Relaxed surfaces of GaSc31Se32S16 (C2/m)

Miller indices refer to the conventional cell with roughly a = 13.0 Å, b = 22.9 Å, c = 13.0 Å, beta = 107.2°. A slab's termination, or an adsorbate's site, needn't be the most stable one. Unless it was free, the lattice is the bulk crystal's, which may come from another functional.

A (010) slab (1 Ga, 16 S, 31 Sc and 32 Se atoms), relaxed in r2SCAN with the first 24 atoms held:
80
Lattice="12.9811 0 0 -3.8965 12.4584 0 0 0 24.3989" pbc="T T F"
Sc 0 0 11.168
Sc 6.491 0 11.204
Se 4.347 1.6 11.217
Se 10.842 1.598 11.212
Se 0.186 4.613 11.228
Se 6.675 4.627 11.22
Sc -1.948 6.229 11.212
Sc 4.542 6.229 11.189
Se 2.41 7.831 11.22
Se 8.899 7.845 11.228
Se -1.757 10.86 11.212
Se 4.738 10.859 11.217
Se 7.643 1.516 13.182
Sc 5.509 3.11 13.205
Sc 11.979 3.103 13.221
Se 3.369 4.717 13.179
Se 9.858 4.731 13.18
Se -0.774 7.727 13.18
Se 5.715 7.741 13.179
Sc 3.575 9.348 13.205
Sc -2.895 9.356 13.221
Se 1.442 10.943 13.182
Se 1.104 1.435 13.277
Se 7.981 11.024 13.277
Se 4.438 1.504 7.393
Se 10.929 1.504 7.389
Se 0.104 4.725 7.399
Se 6.598 4.728 7.4
Se 2.486 7.731 7.4
Se 8.98 7.733 7.399
Se -1.844 10.955 7.389
Se 4.647 10.955 7.393
Sc 0 0 7.727
Sc 6.491 0 7.736
Sc -1.948 6.229 7.741
Sc 4.542 6.229 7.734
Sc 9.733 0.004 9.271
Sc 5.516 3.114 9.27
Sc 12.001 3.117 9.273
Sc 1.295 6.224 9.281
Sc 7.79 6.234 9.281
Sc -2.917 9.342 9.273
Sc 3.569 9.345 9.27
Sc -0.649 12.454 9.271
S 1.084 1.464 9.359
S 7.573 1.464 9.361
S 3.458 4.765 9.36
S 9.947 4.768 9.366
S -0.862 7.69 9.366
S 5.626 7.694 9.36
S 1.512 10.995 9.361
S 8 10.995 9.359
S 4.426 1.65 15.039
S 10.858 1.666 15.013
S 6.581 4.582 15.047
S 2.504 7.876 15.047
S -1.773 10.793 15.013
S 4.659 10.809 15.039
Ga 0 0 15.143
Sc 6.491 0 15.133
Sc 2.274 3.128 15.116
Sc 8.754 3.129 15.133
S 0.093 4.555 15.059
Sc -1.948 6.229 15.147
Sc 4.542 6.229 15.137
S 8.992 7.904 15.059
Sc 0.33 9.329 15.133
Sc 6.81 9.33 15.116
Sc 11.97 3.058 16.648
Sc -2.886 9.401 16.648
Sc 5.506 3.107 16.668
Sc 3.578 9.351 16.668
Se 1.055 1.503 16.922
Se 8.03 10.955 16.922
Se 7.557 1.614 17.012
Se 3.438 4.605 17.013
Se 9.956 4.615 17.019
Se -0.872 7.843 17.019
Se 5.647 7.854 17.013
Se 1.528 10.845 17.012

A (100) slab (2 Ga, 32 S, 62 Sc and 64 Se atoms), relaxed in r2SCAN with the first 96 atoms held:
160
Lattice="12.9811 0 0 0 22.9016 0 0 0 30.5564" pbc="T T F"
Sc 4.542 0 12.164
Sc 11.033 0 12.164
Sc 4.542 3.875 12.164
Sc 11.033 3.853 12.164
Sc 1.298 5.718 12.156
Sc 7.787 5.718 12.171
Sc 4.542 7.591 12.164
Sc 11.033 7.554 12.164
Sc 4.542 11.451 12.164
Ga 11.033 11.451 12.164
Sc 4.542 15.311 12.164
Sc 11.033 15.347 12.164
Sc 1.298 17.183 12.156
Sc 7.787 17.183 12.171
Sc 4.542 19.027 12.164
Sc 11.033 19.049 12.164
S 5.607 5.726 13.574
S 12.103 5.722 13.573
Se 12.137 9.664 13.598
Se 12.137 13.238 13.598
S 5.607 17.175 13.574
S 12.103 17.179 13.573
Se 5.715 1.885 13.676
Se 12.207 1.884 13.661
Se 5.694 9.569 13.679
Se 5.694 13.333 13.679
Se 5.715 21.017 13.676
Se 12.207 21.017 13.661
Se 2.41 3.844 13.765
Se 8.899 3.837 13.779
Se 2.399 7.603 13.763
Se 8.894 7.598 13.762
Se 2.399 15.298 13.763
Se 8.894 15.303 13.762
Se 2.41 19.058 13.765
Se 8.899 19.065 13.779
S 2.521 0 13.865
S 9.001 0 13.874
S 2.494 11.451 13.871
S 8.936 11.451 13.904
Sc 6.804 0 15.248
Sc 0.328 0 15.267
Sc 10.086 1.843 15.29
Sc 3.575 1.859 15.282
Sc 3.568 5.725 15.278
Sc 10.059 5.725 15.278
Sc 3.561 9.592 15.274
Sc 10.031 9.608 15.266
Sc 0.333 11.451 15.308
Sc 6.808 11.451 15.29
Sc 3.561 13.31 15.274
Sc 10.031 13.294 15.266
Sc 3.568 17.176 15.278
Sc 10.059 17.176 15.278
Sc 3.575 21.043 15.282
Sc 10.086 21.059 15.29
S 4.642 0 16.686
S 11.182 0 16.652
S 4.615 11.451 16.691
S 11.116 11.451 16.683
Se 4.738 3.848 16.793
Se 11.224 3.853 16.795
Se 4.727 7.607 16.791
Se 11.219 7.614 16.777
Se 4.727 15.295 16.791
Se 11.219 15.287 16.777
Se 11.224 19.049 16.795
Se 4.738 19.054 16.793
Se 1.442 1.882 16.877
Se 1.421 9.566 16.881
Se 7.91 9.567 16.895
Se 1.421 13.335 16.881
Se 7.91 13.335 16.895
Se 1.442 21.019 16.877
Se 7.981 1.787 16.958
S 1.529 5.724 16.983
S 8.015 5.729 16.983
S 1.529 17.177 16.983
S 8.015 17.173 16.983
Se 7.981 21.114 16.958
Sc 2.594 0 18.393
Ga 9.085 0 18.393
Sc 2.594 3.86 18.393
Sc 9.085 3.896 18.393
Sc 5.838 5.732 18.4
Sc 12.331 5.732 18.385
Sc 2.594 7.576 18.393
Sc 9.085 7.598 18.393
Sc 2.594 11.451 18.393
Sc 9.085 11.451 18.393
Sc 2.594 15.326 18.393
Sc 9.085 15.303 18.393
Sc 5.838 17.169 18.4
Sc 12.331 17.169 18.385
Sc 2.594 19.041 18.393
Sc 9.085 19.005 18.393
Se 7.66 2.026 7.515
Se 7.624 20.959 7.455
S 11.113 22.791 7.636
S 4.254 22.79 7.689
Sc 8.691 22.84 8.7
Sc 5.675 1.565 8.944
Sc 5.743 20.963 9.105
Sc 11.863 1.607 9.172
Sc 11.89 20.979 9.275
Sc 5.496 5.798 9.408
Sc 11.912 5.883 9.367
Sc 2.551 22.843 9.356
Se 0.132 3.816 10.168
Se 11.211 13.379 10.293
Se 0.092 19.036 10.392
S 0.172 22.851 10.407
Se 6.659 3.87 10.458
Se 0.289 7.562 10.498
Se 6.624 7.697 10.483
Se 0.163 14.743 10.535
S 6.645 22.859 10.496
Se 9.865 1.893 10.64
Se 3.454 1.974 10.56
Se 6.575 19.008 10.57
S 9.912 5.737 10.657
S 3.445 5.779 10.652
Se 3.396 20.955 10.685
Se 9.82 21.047 10.679
Se 10.149 9.704 10.752
Se 6.59 15.092 10.775
S 3.326 17.111 10.84
S 9.912 17.177 10.879
S 3.811 5.66 19.717
S 10.206 5.726 19.677
Se 0.546 3.641 19.781
Se 9.969 21.154 19.805
Se 3.74 9.504 19.871
Se 10.298 9.596 19.877
Se 10.253 13.343 19.917
S 3.691 17.23 19.905
S 10.205 17.187 19.899
Se 6.973 3.292 20.022
Se 0.562 7.557 19.986
Se 3.682 13.425 19.996
S 0.492 11.408 20.06
S 6.965 11.4 20.15
Se 0.478 15.32 20.098
Se 6.848 19.012 20.059
Se 0.512 19.147 20.073
Se 7.044 7.585 20.165
Se 8.906 1.928 20.264
Se 7.004 15.267 20.388
Sc 1.64 17.249 21.148
Sc 4.586 11.393 21.201
Sc 8.205 17.334 21.189
Sc 8.227 9.528 21.281
Sc 8.254 13.057 21.385
Sc 1.393 9.512 21.451
Sc 1.461 13.016 21.613
Sc 11.427 11.389 21.856
S 2.883 11.34 22.867
S 9.004 11.34 22.92
Se 12.458 13.477 23.042
Se 12.493 9.508 23.101

A (10-1) slab (2 Ga, 32 S, 62 Sc and 64 Se atoms), relaxed in r2SCAN with the first 80 atoms held:
160
Lattice="15.4189 0 0 0 22.9016 0 0 0 22.9308" pbc="T T F"
Se 5.839 1.787 10.123
Se 13.445 1.885 10.113
S 5.879 5.729 10.136
S 13.591 5.726 10.14
Se 5.746 9.567 10.103
Se 13.454 9.569 10.132
Se 5.746 13.335 10.103
Se 13.454 13.333 10.132
S 5.879 17.173 10.136
S 13.591 17.175 10.14
Se 13.445 21.017 10.113
Se 5.839 21.114 10.123
Sc 3.764 0 10.18
Ga 7.648 0 10.17
Sc 11.533 0 10.16
Sc 15.358 0 10.17
Se 9.458 1.787 10.216
Se 1.852 1.885 10.227
Sc 7.648 3.896 10.17
Sc 15.358 3.875 10.17
S 1.706 5.726 10.2
S 9.418 5.729 10.204
Sc 7.648 7.598 10.17
Sc 15.358 7.591 10.17
Se 1.842 9.569 10.208
Se 9.55 9.567 10.236
Sc 3.8 11.451 10.159
Sc 7.648 11.451 10.17
Sc 11.497 11.451 10.181
Sc 15.358 11.451 10.17
Se 1.842 13.333 10.208
Se 9.55 13.335 10.236
Sc 7.648 15.303 10.17
Sc 15.358 15.311 10.17
S 1.706 17.175 10.2
S 9.418 17.173 10.204
Sc 7.648 19.005 10.17
Sc 15.358 19.027 10.17
Se 1.852 21.017 10.227
Se 9.458 21.114 10.216
Se 3.811 3.837 12.738
Se 11.502 3.848 12.74
Se 3.794 7.598 12.744
Se 11.51 7.607 12.747
S 3.934 11.451 12.694
Se 3.794 15.303 12.744
Se 11.51 15.295 12.747
Se 3.811 19.065 12.738
Se 11.502 19.054 12.74
S 3.948 0 12.765
S 11.645 0 12.754
S 15.173 0 12.806
Sc 5.732 1.843 12.808
Sc 13.407 1.859 12.789
Se 15.32 3.844 12.837
Se 7.617 3.853 12.84
Sc 1.856 5.718 12.787
Sc 5.706 5.725 12.792
Sc 9.555 5.732 12.797
Sc 13.415 5.725 12.792
Se 7.6 7.614 12.846
Se 15.328 7.603 12.845
Sc 5.68 9.608 12.777
Sc 13.423 9.592 12.795
S 7.463 11.451 12.819
S 11.657 11.451 12.779
S 15.185 11.451 12.831
Sc 5.68 13.294 12.777
Sc 13.423 13.31 12.795
Se 7.6 15.287 12.846
Se 15.328 15.298 12.845
Sc 1.856 17.183 12.787
Sc 5.706 17.176 12.792
Sc 9.555 17.169 12.797
Sc 13.415 17.176 12.792
Se 7.617 19.049 12.84
Se 15.32 19.058 12.837
Sc 13.407 21.043 12.789
Sc 5.732 21.059 12.808
S 7.478 0 12.89
Se 3.73 3.878 7.22
Se 11.428 3.872 7.237
Se 3.723 7.568 7.193
Se 11.439 7.569 7.205
Se 3.723 15.334 7.193
Se 11.439 15.333 7.205
Se 3.73 19.023 7.22
Se 11.428 19.029 7.237
S 7.891 0 7.478
Se 7.672 3.891 7.456
Se 15.393 3.874 7.457
Se 7.687 7.581 7.456
Se 15.386 7.569 7.455
Se 7.687 15.32 7.456
Se 15.386 15.333 7.455
Se 7.672 19.01 7.456
Se 15.393 19.028 7.457
S 0.213 0 7.583
Sc 9.58 1.789 7.633
Sc 1.91 9.633 7.641
S 0.198 11.451 7.579
S 3.616 11.451 7.63
S 7.934 11.451 7.577
Sc 1.91 13.268 7.641
Sc 9.58 21.113 7.633
S 3.626 0 7.661
S 11.321 0 7.653
Sc 1.922 1.821 7.653
Sc 1.936 5.726 7.697
Sc 5.556 5.73 7.673
Sc 9.645 5.725 7.7
Sc 13.256 5.717 7.679
Sc 9.635 9.628 7.662
S 11.345 11.451 7.672
Sc 9.635 13.273 7.662
Sc 1.936 17.176 7.697
Sc 5.556 17.171 7.673
Sc 9.645 17.177 7.7
Sc 13.256 17.184 7.679
Sc 1.922 21.081 7.653
Ga 3.656 11.451 15.19
Sc 0.087 0 15.271
Sc 3.705 0 15.267
Sc 7.791 0 15.324
Sc 11.414 0 15.26
Sc 3.73 3.893 15.308
Sc 11.429 3.899 15.31
S 2.02 5.719 15.312
S 9.725 5.726 15.315
Sc 3.741 7.514 15.306
Sc 11.438 7.535 15.314
Sc 0.077 11.451 15.271
Sc 7.819 11.451 15.27
Sc 11.434 11.451 15.28
Sc 3.741 15.388 15.306
Sc 11.438 15.367 15.314
S 2.02 17.182 15.312
S 9.725 17.175 15.315
Sc 3.73 19.008 15.308
Sc 11.429 19.002 15.31
S 5.447 5.715 15.387
S 13.143 5.718 15.386
S 5.447 17.187 15.387
S 13.143 17.183 15.386
Se 13.383 1.847 15.498
Se 5.662 1.853 15.53
Se 13.403 9.598 15.519
Se 5.589 9.693 15.477
Se 5.589 13.208 15.477
Se 13.403 13.304 15.519
Se 5.662 21.049 15.53
Se 13.383 21.055 15.498
Se 1.911 1.844 15.746
Se 2.009 9.667 15.69
Se 2.009 13.234 15.69
Se 1.911 21.057 15.746
Se 9.636 1.846 15.785
Se 9.634 9.605 15.755
Se 9.634 13.296 15.755
Se 9.636 21.056 15.785

A (131) slab (2 Ga, 32 S, 62 Sc and 64 Se atoms), relaxed in r2SCAN with the first 80 atoms held:
160
Lattice="17.0777 0 0 -6.3594 19.9906 0 0 0 23.3244" pbc="T T F"
Se 8.653 8.318 10.112
S -1.557 5.005 10.167
S 6.989 5.004 10.162
Sc 0.887 5.762 10.24
Sc 9.442 5.751 10.216
Se 0.114 8.315 10.246
S -4.741 15.003 10.168
S 3.798 15.008 10.171
Sc -2.308 15.753 10.225
Se -3.077 18.31 10.245
Se 5.109 1.684 10.281
Se 13.655 1.663 10.285
Sc 7.678 2.442 10.281
Sc 16.217 2.442 10.281
Se 1.701 3.222 10.278
Se 10.246 3.201 10.281
Se 3.53 6.555 10.308
Se 12.074 6.566 10.317
Sc 6.071 7.424 10.302
Sc 14.629 7.435 10.29
Sc 2.751 9.115 10.311
Sc 11.304 9.123 10.338
Se 1.939 11.652 10.283
Se 10.475 11.662 10.296
Sc 4.498 12.438 10.281
Sc 13.037 12.438 10.281
Se -1.479 13.214 10.266
Se 7.057 13.224 10.279
Sc 6.245 15.76 10.251
Se 8.883 16.561 10.316
Sc 11.445 17.44 10.272
Sc 2.926 17.451 10.26
Se 5.466 18.32 10.254
Sc -0.446 19.124 10.346
Sc 8.11 19.114 10.322
S 5.199 9.868 10.392
S 13.738 9.872 10.394
S 2.007 19.871 10.4
S 10.554 19.871 10.395
Se 0.343 16.558 10.45
S 2.8 9.137 12.874
S 11.327 9.155 12.885
S 8.149 19.146 12.881
S -0.415 19.21 12.884
Se 2.506 0.722 13.029
Se 11.04 0.703 13.03
Sc 5.075 1.602 12.989
Sc 13.607 1.583 12.992
Se 7.636 2.487 12.959
Se 16.168 2.47 12.962
Sc 1.725 3.269 13.034
Sc 10.261 3.264 13.019
Se 0.912 5.818 13
Se 9.461 5.819 12.984
Sc 3.485 6.588 12.993
Sc 12.024 6.588 12.993
Se 6.058 7.359 12.986
Se 14.586 7.358 13.002
Sc 5.244 9.908 12.953
Sc 13.786 9.913 12.968
Se -0.667 10.689 13.028
Se 7.879 10.707 13.025
Sc 1.894 11.574 12.998
Sc 10.441 11.594 12.994
Se 4.463 12.455 12.958
Se 13.007 12.474 12.956
Sc -1.415 13.257 13.022
Sc 7.087 13.261 13.024
Se -2.13 15.847 12.997
Se 6.277 15.81 13.005
Ga 0.305 16.584 12.993
Sc 8.844 16.584 12.993
Se 2.74 17.32 12.99
Se 11.411 17.357 12.981
Sc 2.025 19.91 12.965
Sc 10.601 19.906 12.962
S 4.17 4.039 13.112
S 12.72 4.022 13.102
S 1.025 13.957 13.102
S 9.539 14.021 13.105
Se 12.917 4.018 7.116
Se 1.143 14.056 7.131
Se 9.694 14.12 7.132
S 11.298 0.84 7.209
S 2.736 0.92 7.244
Se 4.387 4.101 7.172
S 8.021 11.066 7.179
S -0.47 10.88 7.27
Se 7.745 2.388 7.548
Se 6.401 7.57 7.463
Se 10.857 9.054 7.455
Se 13.078 12.429 7.54
Se -0.762 2.452 7.552
S 0.801 5.697 7.638
Se -2.383 7.503 7.61
Se 2.627 9.079 7.587
Se 4.553 12.473 7.55
S -2.376 15.668 7.639
S 6.133 15.724 7.635
Se -5.551 17.503 7.594
Se 2.964 17.505 7.612
Se 8.003 19.042 7.611
Se -0.56 19.062 7.622
Sc 5.105 1.604 7.668
Sc 13.649 1.56 7.655
Sc 10.441 3.191 7.697
Sc 1.925 3.269 7.684
Sc 6.979 4.969 7.69
Sc 15.377 4.98 7.712
S 9.444 5.481 7.678
Sc 0.103 8.401 7.682
Sc 1.894 11.578 7.666
Sc 10.425 11.654 7.657
Sc -1.293 13.226 7.675
Sc 7.208 13.358 7.69
Sc 3.638 14.995 7.723
Sc 12.208 15.001 7.711
Sc -3.082 18.449 7.684
Sc 5.471 18.412 7.677
Ga 8.45 8.849 7.761
Sc 1.146 14.021 15.534
Sc 2.524 0.618 15.592
Sc 11.051 0.629 15.589
S 1.814 3.347 15.639
S 10.359 3.341 15.633
Sc 4.304 4.042 15.563
Sc 12.848 4.034 15.553
Sc 0.727 5.787 15.594
Sc 9.271 5.782 15.578
Sc 6.085 7.44 15.613
Sc 14.616 7.441 15.62
Sc -0.655 10.607 15.595
Sc 7.883 10.603 15.587
S -1.347 13.34 15.633
S 7.176 13.333 15.63
Sc 9.658 14.028 15.557
Sc -2.466 15.774 15.592
Sc 6.088 15.778 15.598
Se 0.242 16.584 15.6
Sc 2.918 17.447 15.612
Sc 11.443 17.438 15.602
Se 4.99 1.541 15.685
Se 13.535 1.526 15.672
Se 3.413 6.586 15.727
Se 11.949 6.575 15.729
Se 5.363 9.944 15.675
Se 13.896 9.95 15.681
Se 1.822 11.507 15.682
Se 10.36 11.525 15.672
Se 8.775 16.567 15.733
Se 2.178 19.941 15.697
Se 10.721 19.936 15.685
S -0.099 8.136 16.021
S 8.449 8.136 16
S -3.271 18.125 16.009
S 5.277 18.136 15.977
Se 12.182 14.954 16.121
Se 6.821 4.973 16.15
Se 15.356 4.97 16.154
Se 3.641 14.977 16.183
